Relaxed structures: Pb(111) on C-ended WC(0001) (tungsten carbide structure)

The metal film is strained to fit the substrate, and the learned potential PET-MAD placed it. DFT then relaxed the substrate's upper half and the film's two nearest planes, with the rest of the film rigid.

The substrate's slab alone (39 C and 39 W atoms), relaxed in r2SCAN+rVV10:
78
Lattice="-7.2667 -7.5518 0 2.9067 -10.0691 0 0 0 28.8087" pbc="T T F"
W -2.907 -15.104 5.5
W -4.36 -12.587 5.5
W -1.454 -12.587 5.5
W -5.814 -10.07 5.5
W -2.907 -10.07 5.5
W 0 -10.07 5.5
W -4.36 -7.552 5.5
W -1.454 -7.552 5.5
W 1.453 -7.552 5.5
W -2.907 -5.035 5.5
W 0 -5.035 5.5
W -1.454 -2.518 5.5
W 0 0 5.5
C -4.36 -15.943 6.859
C -2.907 -13.426 6.859
C -4.36 -10.909 6.859
C -1.454 -10.909 6.859
C 1.453 -10.908 6.859
C -5.814 -8.391 6.859
C -2.907 -8.391 6.859
C 0 -8.391 6.859
C -4.36 -5.874 6.859
C -1.454 -5.874 6.859
C 1.453 -5.874 6.859
C -2.907 -3.357 6.859
C 0 -3.357 6.859
W -2.907 -15.104 8.296
W -4.36 -12.586 8.296
W -1.453 -12.586 8.296
W -5.813 -10.069 8.296
W -2.907 -10.069 8.296
W 0 -10.069 8.296
W -4.36 -7.552 8.296
W -1.453 -7.552 8.296
W 1.453 -7.552 8.296
W -2.907 -5.035 8.296
W 0 -5.035 8.296
W -1.453 -2.517 8.296
W 0 0 8.296
C -4.36 -15.943 9.668
C -2.907 -13.425 9.668
C -4.36 -10.908 9.668
C -1.453 -10.908 9.668
C 1.453 -10.908 9.668
C -5.814 -8.391 9.668
C -2.907 -8.391 9.668
C 0 -8.391 9.668
C -4.36 -5.874 9.668
C -1.453 -5.874 9.668
C 1.453 -5.874 9.668
C -2.907 -3.356 9.668
C 0 -3.356 9.668
W -2.907 -15.104 11.188
W -4.36 -12.586 11.188
W -1.454 -12.586 11.188
W -5.814 -10.069 11.188
W -2.907 -10.069 11.188
W 0 -10.069 11.188
W -4.36 -7.552 11.188
W -1.454 -7.552 11.188
W 1.453 -7.552 11.188
W -2.907 -5.035 11.188
W 0 -5.035 11.188
W -1.454 -2.517 11.188
W 0 0 11.188
C -4.361 -15.943 12.274
C -2.908 -13.425 12.274
C -4.361 -10.908 12.274
C -1.454 -10.908 12.274
C 1.453 -10.908 12.274
C -5.814 -8.391 12.274
C -2.908 -8.391 12.274
C -0.001 -8.391 12.274
C -4.361 -5.873 12.274
C -1.454 -5.873 12.274
C 1.452 -5.873 12.274
C -2.908 -3.356 12.274
C -0.001 -3.356 12.274

The strained film alone (36 Pb atoms), relaxed in r2SCAN+rVV10:
36
Lattice="-7.2667 -7.5518 0 2.9067 -10.0691 0 0 0 28.8087" pbc="T T F"
Pb -3.578 -13.686 14.609
Pb -1.155 -11.168 14.609
Pb -4.547 -10.329 14.609
Pb 1.267 -8.651 14.609
Pb -2.124 -7.812 14.609
Pb -5.515 -6.973 14.609
Pb 0.298 -5.295 14.609
Pb -3.093 -4.456 14.609
Pb -0.671 -1.938 14.609
Pb -4.055 -15.647 17.311
Pb -1.633 -13.129 17.311
Pb -5.024 -12.29 17.311
Pb 0.79 -10.612 17.311
Pb -2.602 -9.773 17.311
Pb -5.993 -8.934 17.311
Pb -0.179 -7.256 17.311
Pb -3.57 -6.417 17.311
Pb -1.148 -3.9 17.311
Pb -2.122 -15.083 20.286
Pb 0.3 -12.566 20.286
Pb -3.091 -11.727 20.286
Pb 2.722 -10.048 20.286
Pb -0.669 -9.209 20.286
Pb -4.06 -8.37 20.286
Pb 1.754 -6.692 20.286
Pb -1.638 -5.853 20.286
Pb 0.785 -3.336 20.286
Pb -3.575 -13.684 23.147
Pb -1.153 -11.167 23.147
Pb -4.544 -10.328 23.147
Pb 1.269 -8.65 23.147
Pb -2.122 -7.811 23.147
Pb -5.513 -6.972 23.147
Pb 0.3 -5.294 23.147
Pb -3.091 -4.455 23.147
Pb -0.669 -1.937 23.147
